Relaxed structures: Pnma CaZrO3(010) on Cmcm Sr3Sn2O7(100)

1 cell of CaZrO3(010) on 1 of Sr3Sn2O7(100), with [001] along [001]; the film is strained by +2.5% and +0.4% in the plane and −0.7% along its normal. The learned potential PET-MAD placed the film on the substrate, for up to three pairs of terminations. DFT then relaxed up to 6 Å on each side of the interface, with the rest of the substrate held and the rest of the film rigid, and the same atoms of each slab alone.

The interface (10 Ca, 58 O, 8 Sn, 12 Sr and 10 Zr atoms), relaxed in r2SCAN+rVV10:
98
Lattice="5.7091 0 0 0 5.7909 0 0 0 51.2" pbc="T T F"
O 1.438 1.78 6.507
O 4.27 4.007 6.507
Sr 4.271 1.554 6.727
Sr 1.43 4.234 6.728
O 5.701 0.005 8.251
O 2.845 5.782 8.264
Sn 1.426 1.437 8.505
Sn 4.282 4.35 8.506
O 0.005 2.9 8.815
O 2.86 2.887 8.823
O 1.421 1.052 10.525
Sr 4.281 1.466 10.536
Sr 1.431 4.325 10.534
O 4.282 4.738 10.525
O 0 2.896 12.245
O 2.854 2.896 12.245
Sn 1.427 1.442 12.541
Sn 4.282 4.349 12.541
O 0 0 12.783
O 2.854 0 12.783
Sr 4.282 1.51 14.356
Sr 1.427 4.281 14.356
O 1.427 1.758 14.568
O 4.282 4.033 14.568
O 4.282 1.137 16.74
O 1.427 4.654 16.74
Sr 1.427 1.386 16.951
Sr 4.282 4.405 16.951
O 0 2.896 18.524
O 2.854 2.896 18.524
Sn 4.282 1.453 18.766
Sn 1.427 4.338 18.766
O 0 0 19.062
O 2.854 0 19.062
Sr 1.365 1.454 20.783
O 4.405 1.797 20.784
O 1.378 3.986 20.785
Sr 4.26 4.361 20.809
O 2.691 0.185 22.493
O 5.547 5.607 22.711
Sn 4.288 1.465 22.797
Sn 1.463 4.333 22.795
O 3.103 3.119 22.886
O 0.208 2.708 23.085
Sr 4.311 4.396 24.738
O 4.061 1.212 24.815
Sr 1.509 1.436 24.798
O 1.692 4.52 24.817
O 5.431 3.19 26.542
O 0.395 0.344 26.686
Zr 4.365 1.389 26.895
Zr 1.416 4.305 26.887
O 2.611 2.602 27.139
O 3.177 5.492 27.258
Ca 1.497 1.147 28.803
Ca 4.262 4.048 28.829
O 4.896 1.688 28.872
O 0.859 4.528 28.866
O 2.59 2.581 30.375
O 3.169 5.474 30.389
Zr 4.298 1.424 30.846
Zr 1.459 4.316 30.845
O 0.3 0.246 31.279
O 5.457 3.141 31.298
O 3.689 1.172 32.822
Ca 1.385 1.694 32.822
O 2.062 4.068 32.822
Ca 4.368 4.59 32.822
O 0.3 0.253 34.363
O 5.448 3.15 34.366
Zr 4.303 1.425 34.808
Zr 1.448 4.321 34.807
O 2.595 2.595 35.248
O 3.154 5.492 35.25
Ca 1.513 1.156 36.793
O 4.916 1.676 36.792
Ca 4.236 4.051 36.793
O 0.835 4.573 36.793
O 2.599 2.598 38.334
O 3.156 5.492 38.335
Zr 4.303 1.424 38.778
Zr 1.448 4.321 38.778
O 0.303 0.254 39.222
O 5.45 3.15 39.222
O 3.685 1.178 40.746
Ca 1.405 1.706 40.734
O 2.066 4.075 40.746
Ca 4.348 4.602 40.734
O 0.363 0.352 42.356
O 5.387 3.247 42.358
Zr 4.279 1.408 42.778
Zr 1.474 4.304 42.778
O 2.534 2.554 43.175
O 3.214 5.45 43.177
Ca 1.268 1.093 44.481
Ca 4.485 3.99 44.481
O 4.862 1.744 44.688
O 0.891 4.639 44.688

The strained slab of Pnma CaZrO3(010) alone (10 Ca, 30 O and 10 Zr atoms), relaxed in r2SCAN+rVV10:
50
Lattice="5.7091 0 0 0 5.7909 0 0 0 32" pbc="T T F"
O 0.299 0.276 6.93
O 5.452 3.171 6.93
Zr 4.428 1.419 7.341
Zr 1.322 4.314 7.341
O 2.709 2.778 7.679
O 3.042 5.673 7.679
Ca 1.593 1.208 9.091
Ca 4.157 4.103 9.092
O 4.943 1.635 9.237
O 0.807 4.531 9.237
O 2.617 2.61 10.752
O 3.133 5.505 10.751
Zr 4.3 1.438 11.235
Zr 1.45 4.334 11.235
O 0.262 0.209 11.704
O 5.488 3.104 11.704
O 3.688 1.174 13.197
Ca 1.384 1.697 13.197
O 2.061 4.071 13.197
Ca 4.367 4.592 13.197
O 0.298 0.256 14.739
O 5.446 3.152 14.741
Zr 4.301 1.427 15.183
Zr 1.446 4.324 15.182
O 2.593 2.598 15.623
O 3.153 5.494 15.625
Ca 1.512 1.158 17.168
O 4.914 1.679 17.168
Ca 4.235 4.053 17.168
O 0.833 4.576 17.168
O 2.597 2.601 18.709
O 3.155 5.495 18.71
Zr 4.302 1.427 19.153
Zr 1.447 4.323 19.153
O 0.301 0.257 19.597
O 5.449 3.152 19.597
O 3.684 1.181 21.121
Ca 1.404 1.709 21.109
O 2.065 4.078 21.122
Ca 4.346 4.605 21.109
O 0.362 0.354 22.731
O 5.385 3.25 22.733
Zr 4.277 1.411 23.153
Zr 1.472 4.307 23.153
O 2.533 2.557 23.55
O 3.213 5.453 23.552
Ca 1.266 1.096 24.856
Ca 4.483 3.993 24.856
O 4.86 1.747 25.063
O 0.889 4.642 25.063

The interface (10 Ca, 58 O, 8 Sn, 12 Sr and 10 Zr atoms), relaxed in r2SCAN+rVV10:
98
Lattice="5.7091 0 0 0 5.7909 0 0 0 51.84" pbc="T T F"
O 1.438 1.78 6.657
O 4.27 4.007 6.657
Sr 4.271 1.554 6.878
Sr 1.43 4.234 6.879
O 5.701 0.005 8.401
O 2.845 5.782 8.415
Sn 1.426 1.437 8.656
Sn 4.282 4.35 8.656
O 0.005 2.9 8.966
O 2.86 2.887 8.974
O 1.421 1.052 10.676
Sr 4.281 1.466 10.686
Sr 1.431 4.325 10.685
O 4.282 4.738 10.675
O 0 2.896 12.396
O 2.854 2.896 12.396
Sn 1.427 1.442 12.692
Sn 4.282 4.349 12.692
O 0 0 12.934
O 2.854 0 12.934
Sr 4.282 1.51 14.507
Sr 1.427 4.281 14.507
O 1.427 1.758 14.718
O 4.282 4.033 14.718
O 4.282 1.137 16.89
O 1.427 4.654 16.89
Sr 1.427 1.386 17.101
Sr 4.282 4.405 17.101
O 0 2.896 18.674
O 2.854 2.896 18.674
Sn 4.282 1.453 18.916
Sn 1.427 4.338 18.916
O 0 0 19.212
O 2.854 0 19.212
Sr 1.425 1.435 20.942
O 4.352 1.814 20.931
O 1.328 3.977 20.93
Sr 4.316 4.349 20.928
O 2.904 5.729 22.602
O 0.042 0.048 22.793
Sn 4.261 1.458 22.95
O 2.774 2.823 23.047
Sn 1.429 4.327 22.953
O 5.649 2.943 23.236
Sr 1.431 1.364 24.743
Sr 4.22 4.421 24.736
O 4.085 1.21 24.971
O 1.617 4.592 24.98
O 0.881 1.847 27.028
O 4.8 4.69 27.042
Ca 4.389 1.236 27.206
Ca 1.294 4.168 27.191
O 3.157 2.703 28.571
O 2.534 5.609 28.564
Zr 1.436 1.554 28.986
Zr 4.245 4.434 28.992
O 5.398 0.423 29.403
O 0.289 3.32 29.424
O 2.036 1.315 30.992
Ca 4.329 1.833 30.999
O 3.639 4.209 30.996
Ca 1.351 4.734 31.002
O 5.413 0.385 32.526
O 0.264 3.279 32.523
Zr 1.412 1.556 32.967
Zr 4.267 4.451 32.967
O 3.119 2.727 33.41
O 2.559 5.621 33.408
Ca 4.201 1.286 34.953
O 0.799 1.808 34.953
Ca 1.478 4.182 34.953
O 4.88 4.702 34.952
O 3.121 2.728 36.495
O 2.564 5.624 36.493
Zr 1.413 1.556 36.938
Zr 4.268 4.45 36.938
O 5.415 0.385 37.381
O 0.267 3.281 37.382
O 2.027 1.303 38.923
Ca 4.333 1.825 38.924
O 3.654 4.198 38.923
Ca 1.35 4.72 38.924
O 5.413 0.385 40.467
O 0.264 3.279 40.465
Zr 1.418 1.576 40.893
Zr 4.261 4.47 40.894
O 3.114 2.735 41.366
O 2.565 5.631 41.366
O 0.781 1.784 42.888
O 4.901 4.677 42.888
Ca 4.136 1.34 43.022
Ca 1.545 4.235 43.024
O 2.662 0.008 44.449
O 3.021 2.903 44.45
Zr 1.288 1.552 44.786
Zr 4.394 4.447 44.786
O 5.403 0.423 45.184
O 0.28 3.319 45.184

The strained slab of Pnma CaZrO3(010) alone (10 Ca, 30 O and 10 Zr atoms), relaxed in r2SCAN+rVV10:
50
Lattice="5.7091 0 0 0 5.7909 0 0 0 32" pbc="T T F"
O 0.844 1.871 6.943
O 4.836 4.767 6.943
Ca 4.442 1.212 7.146
Ca 1.238 4.108 7.146
O 3.177 2.682 8.438
O 2.503 5.577 8.439
Zr 1.435 1.532 8.848
Zr 4.245 4.427 8.848
O 5.356 0.473 9.274
O 0.324 3.369 9.274
O 2.03 1.314 10.873
Ca 4.318 1.835 10.894
O 3.651 4.209 10.873
Ca 1.363 4.731 10.893
O 5.413 0.384 12.405
O 0.265 3.278 12.402
Zr 1.413 1.555 12.846
Zr 4.268 4.449 12.846
O 3.12 2.726 13.289
O 2.56 5.62 13.287
Ca 4.202 1.285 14.832
O 0.8 1.807 14.832
Ca 1.479 4.181 14.832
O 4.881 4.701 14.831
O 3.122 2.726 16.374
O 2.564 5.623 16.372
Zr 1.414 1.555 16.817
Zr 4.269 4.449 16.817
O 5.416 0.384 17.261
O 0.268 3.279 17.261
O 2.028 1.302 18.802
Ca 4.334 1.824 18.803
O 3.655 4.197 18.802
Ca 1.351 4.719 18.803
O 5.413 0.384 20.346
O 0.265 3.278 20.344
Zr 1.419 1.575 20.772
Zr 4.262 4.469 20.773
O 3.115 2.734 21.245
O 2.566 5.629 21.245
O 0.781 1.782 22.767
O 4.901 4.676 22.767
Ca 4.136 1.338 22.901
Ca 1.545 4.234 22.903
O 2.663 0.007 24.328
O 3.022 2.902 24.329
Zr 1.288 1.55 24.665
Zr 4.395 4.446 24.665
O 5.404 0.422 25.063
O 0.281 3.318 25.063
